Relaxed structures: Cm InGa3N4(010) [wurtzite (11-20)] on P63mc ZnO(11-20)

1 cell of InGa3N4(010) on 2 of ZnO(11-20), with [001] along [1-100]; the film is strained by −1.3% and −2.5% in the plane and +1.5% along its normal. The learned potential PET-MAD placed the film on the substrate, for up to three pairs of terminations. DFT then relaxed up to 6 Å on each side of the interface, with the rest of the substrate held and the rest of the film rigid, and the same atoms of each slab alone.

The strained slab of Cm InGa3N4(010) [wurtzite (11-20)] alone (42 Ga, 14 In and 56 N atoms), relaxed in r2SCAN+rVV10:
112
Lattice="0 5.5981 0 -10.4037 0 0 0 0 35.84" pbc="T T F"
N -4.417 4.66 6.95
In -10.393 0.868 7.078
N -9.664 4.522 7.136
N -2.023 0.986 7.204
N -7.06 0.857 7.318
Ga -5.223 0.675 7.388
Ga -2.648 4.855 7.435
Ga -7.887 4.796 7.495
N -9.621 1.947 8.711
In -5.112 3.673 8.682
N -4.479 1.689 8.837
Ga -7.712 1.845 8.835
Ga -2.546 1.855 8.822
Ga -10.335 3.72 8.763
N -1.906 3.724 8.84
N -7.204 3.699 8.897
In -10.322 0.941 10.429
N -4.422 4.697 10.416
N -7.118 0.893 10.503
Ga -5.14 0.869 10.488
N -2.027 0.942 10.497
N -9.725 4.512 10.466
Ga -7.791 4.627 10.517
Ga -2.51 4.653 10.508
N -4.526 1.715 12.124
Ga -7.695 1.827 12.124
Ga -2.594 1.82 12.125
N -9.602 1.934 12.124
Ga -10.339 3.691 12.124
N -7.244 3.729 12.125
In -5.138 3.725 12.124
N -1.906 3.688 12.125
In -10.34 0.926 13.78
N -7.108 0.889 13.781
Ga -5.138 0.892 13.78
N -2.042 0.93 13.781
N -9.728 4.514 13.78
Ga -7.796 4.619 13.781
Ga -2.493 4.626 13.781
N -4.4 4.733 13.78
N -4.526 1.715 15.436
Ga -7.695 1.827 15.437
Ga -2.594 1.82 15.437
N -9.602 1.934 15.436
Ga -10.339 3.691 15.436
N -7.244 3.729 15.437
In -5.138 3.725 15.436
N -1.906 3.688 15.437
In -10.34 0.926 17.092
N -7.108 0.889 17.093
Ga -5.138 0.892 17.093
N -2.042 0.93 17.093
N -9.728 4.514 17.092
Ga -7.796 4.619 17.093
Ga -2.493 4.626 17.093
N -4.4 4.733 17.093
N -4.526 1.715 18.748
Ga -7.695 1.827 18.749
Ga -2.594 1.82 18.749
N -9.602 1.934 18.749
Ga -10.339 3.691 18.749
N -7.244 3.729 18.75
In -5.138 3.725 18.749
N -1.906 3.688 18.749
In -10.34 0.926 20.405
N -7.108 0.889 20.406
Ga -5.138 0.892 20.405
N -2.042 0.93 20.406
N -9.728 4.514 20.405
Ga -7.796 4.619 20.405
Ga -2.493 4.626 20.405
N -4.4 4.733 20.405
N -4.526 1.715 22.061
Ga -7.695 1.827 22.061
Ga -2.594 1.82 22.062
N -9.602 1.934 22.061
Ga -10.339 3.691 22.061
N -7.244 3.729 22.062
In -5.138 3.725 22.061
N -1.906 3.688 22.062
In -10.34 0.926 23.717
N -7.108 0.889 23.718
Ga -5.138 0.892 23.717
N -2.042 0.93 23.718
N -9.728 4.514 23.717
Ga -7.796 4.619 23.718
Ga -2.493 4.626 23.718
N -4.4 4.733 23.717
Ga -2.589 1.832 25.323
Ga -7.709 1.852 25.333
N -1.913 3.693 25.342
N -4.526 1.712 25.38
N -9.621 1.898 25.423
Ga -10.341 3.668 25.351
N -7.232 3.742 25.353
In -5.123 3.737 25.403
N -2.006 0.902 26.945
N -7.107 0.929 27.011
N -9.683 4.486 27.005
Ga -2.504 4.643 27.004
Ga -7.749 4.655 27.024
Ga -5.13 0.917 27.081
N -4.416 4.741 27.118
In -10.317 0.872 27.152
Ga -2.678 1.998 28.351
Ga -7.85 2.06 28.408
Ga -0.022 3.469 28.445
N -1.856 3.66 28.53
N -4.452 1.703 28.719
In -5.196 3.644 28.733
N -7.227 3.792 28.65
N -9.621 1.857 28.882
